Relaxed structures: Fm-3m Pt(111) on Imm2 Cu2GeTe3(010)

11 cells of Pt(111) on 3 of Cu2GeTe3(010), with [21-3] along [10-1]; the film is strained by +4.0% and −1.4% in the plane and −1.5% along its normal. The learned potential PET-MAD placed the film on the substrate, for up to three pairs of terminations. DFT then relaxed up to 6 Å on each side of the interface, with the rest of the substrate held and the rest of the film rigid, and the same atoms of each slab alone.

The interface (Cu12Ge6Pt66Te18), relaxed in r2SCAN+rVV10:
102
Lattice="4.2799 5.8861 0 -8.5597 5.8861 0 0 0 38.4" pbc="T T F"
Te -2.147 4.366 7.179
Te 2.133 4.366 7.179
Te -2.147 10.252 7.179
Cu -4.285 5.487 7.858
Cu -0.005 5.487 7.858
Cu -4.285 11.373 7.858
Ge -2.143 3.132 9.432
Ge 2.137 3.132 9.432
Ge -2.143 9.018 9.432
Te -0.003 1.495 9.478
Te -4.283 7.382 9.478
Te -0.003 7.381 9.478
Cu 0.002 0.016 11.558
Te -6.418 4.535 11.634
Te -2.139 4.535 11.634
Te 2.141 4.535 11.634
Cu -4.278 5.902 11.558
Cu 0.002 5.902 11.558
Te -0.01 7.487 13.526
Cu -6.429 8.725 13.538
Te -0.025 1.508 13.623
Cu -2.134 2.923 13.614
Te -4.262 7.413 13.624
Cu -2.154 8.808 13.581
Te 1.95 4.413 15.592
Te -6.224 4.466 15.64
Te -2.243 4.444 15.707
Ge -0.018 0.041 15.821
Ge -0.137 6.101 15.756
Ge -4.257 6.34 16.086
Te 0.359 1.755 18.018
Cu 1.133 4.417 17.988
Te 0.334 7.809 18.016
Cu -1.629 9.714 18.048
Cu -1.523 3.942 18.056
Te -4.318 9.078 18.19
Pt 0.73 6.065 19.93
Pt -6.595 7.116 20.039
Pt -0.819 0.718 20.08
Pt -2.741 2.885 20.131
Pt -0.063 3.447 20.092
Pt 2.64 3.952 20.065
Pt -4.677 4.927 20.062
Pt -2.008 5.507 20.067
Pt -3.882 7.461 20.07
Pt -1.266 8.181 20.077
Pt -3.113 10.39 20.083
Pt 0.396 1.85 22.344
Pt 1.157 4.53 22.288
Pt -6.251 5.562 22.307
Pt -0.773 6.627 22.328
Pt 1.95 7.151 22.33
Pt -5.44 8.227 22.323
Pt -2.719 8.757 22.33
Pt -4.684 10.922 22.34
Pt -4.292 3.417 22.375
Pt -1.573 3.964 22.367
Pt -3.511 6.087 22.354
Pt 1.582 2.933 24.544
Pt 2.353 5.593 24.542
Pt -7.761 6.137 24.543
Pt -5.048 6.663 24.547
Pt 0.41 7.732 24.548
Pt -4.26 9.337 24.541
Pt -1.55 9.886 24.547
Pt -1.147 2.388 24.554
Pt -3.093 4.521 24.579
Pt -0.361 5.067 24.557
Pt -2.319 7.199 24.554
Pt -0.737 0.81 26.751
Pt -2.683 2.95 26.751
Pt 0.041 3.485 26.751
Pt 2.765 4.02 26.751
Pt -4.628 5.091 26.751
Pt -1.904 5.626 26.751
Pt 0.819 6.161 26.751
Pt -6.573 7.231 26.751
Pt -3.85 7.766 26.751
Pt -1.126 8.301 26.751
Pt -3.072 10.442 26.751
Pt 0.463 1.913 28.962
Pt -4.206 3.518 28.962
Pt -1.483 4.053 28.962
Pt 1.241 4.588 28.962
Pt -6.152 5.659 28.962
Pt -3.428 6.194 28.962
Pt -0.705 6.729 28.962
Pt 2.019 7.264 28.962
Pt -5.373 8.334 28.962
Pt -2.65 8.869 28.962
Pt -4.595 11.01 28.962
Pt -1.054 2.487 31.209
Pt 1.67 3.023 31.209
Pt -5.723 4.093 31.209
Pt -2.999 4.628 31.209
Pt -0.276 5.163 31.209
Pt 2.448 5.698 31.209
Pt -7.668 6.233 31.209
Pt -4.945 6.768 31.209
Pt -2.221 7.303 31.209
Pt 0.502 7.838 31.209
Pt -4.167 9.444 31.209

The strained slab of Fm-3m Pt(111) alone (Pt66), relaxed in r2SCAN+rVV10:
66
Lattice="4.2799 5.8861 0 -8.5597 5.8861 0 0 0 25.6" pbc="T T F"
Pt -0.818 0.729 7.283
Pt -2.763 2.867 7.283
Pt -0.039 3.403 7.283
Pt 2.684 3.94 7.283
Pt -4.709 5.009 7.283
Pt -1.985 5.544 7.283
Pt 0.739 6.078 7.283
Pt -6.655 7.15 7.283
Pt -3.931 7.685 7.283
Pt -1.207 8.219 7.283
Pt -3.153 10.361 7.283
Pt 0.394 1.824 9.52
Pt -4.275 3.429 9.519
Pt -1.551 3.964 9.519
Pt 1.172 4.499 9.519
Pt -6.22 5.57 9.519
Pt -3.497 6.105 9.519
Pt -0.773 6.64 9.519
Pt 1.95 7.174 9.519
Pt -5.442 8.245 9.519
Pt -2.718 8.78 9.519
Pt -4.664 10.92 9.519
Pt -1.133 2.384 11.712
Pt 1.591 2.919 11.712
Pt -5.802 3.989 11.712
Pt -3.078 4.524 11.712
Pt -0.355 5.059 11.712
Pt 2.369 5.595 11.712
Pt -7.747 6.129 11.712
Pt -5.024 6.664 11.712
Pt -2.3 7.2 11.711
Pt 0.423 7.735 11.712
Pt -4.245 9.34 11.712
Pt -0.722 0.813 13.907
Pt -2.668 2.954 13.907
Pt 0.056 3.489 13.907
Pt 2.779 4.024 13.907
Pt -4.613 5.094 13.907
Pt -1.889 5.629 13.907
Pt 0.834 6.164 13.907
Pt -6.559 7.234 13.907
Pt -3.835 7.77 13.907
Pt -1.111 8.305 13.907
Pt -3.057 10.445 13.907
Pt 0.478 1.916 16.117
Pt -4.191 3.522 16.117
Pt -1.468 4.057 16.117
Pt 1.256 4.592 16.117
Pt -6.137 5.662 16.117
Pt -3.413 6.197 16.117
Pt -0.69 6.732 16.117
Pt 2.034 7.267 16.117
Pt -5.359 8.338 16.117
Pt -2.635 8.873 16.117
Pt -4.581 11.013 16.117
Pt -1.039 2.491 18.364
Pt 1.685 3.026 18.364
Pt -5.708 4.096 18.364
Pt -2.985 4.631 18.364
Pt -0.261 5.166 18.364
Pt 2.463 5.702 18.364
Pt -7.653 6.237 18.364
Pt -4.93 6.772 18.364
Pt -2.206 7.307 18.364
Pt 0.517 7.842 18.364
Pt -4.152 9.447 18.364
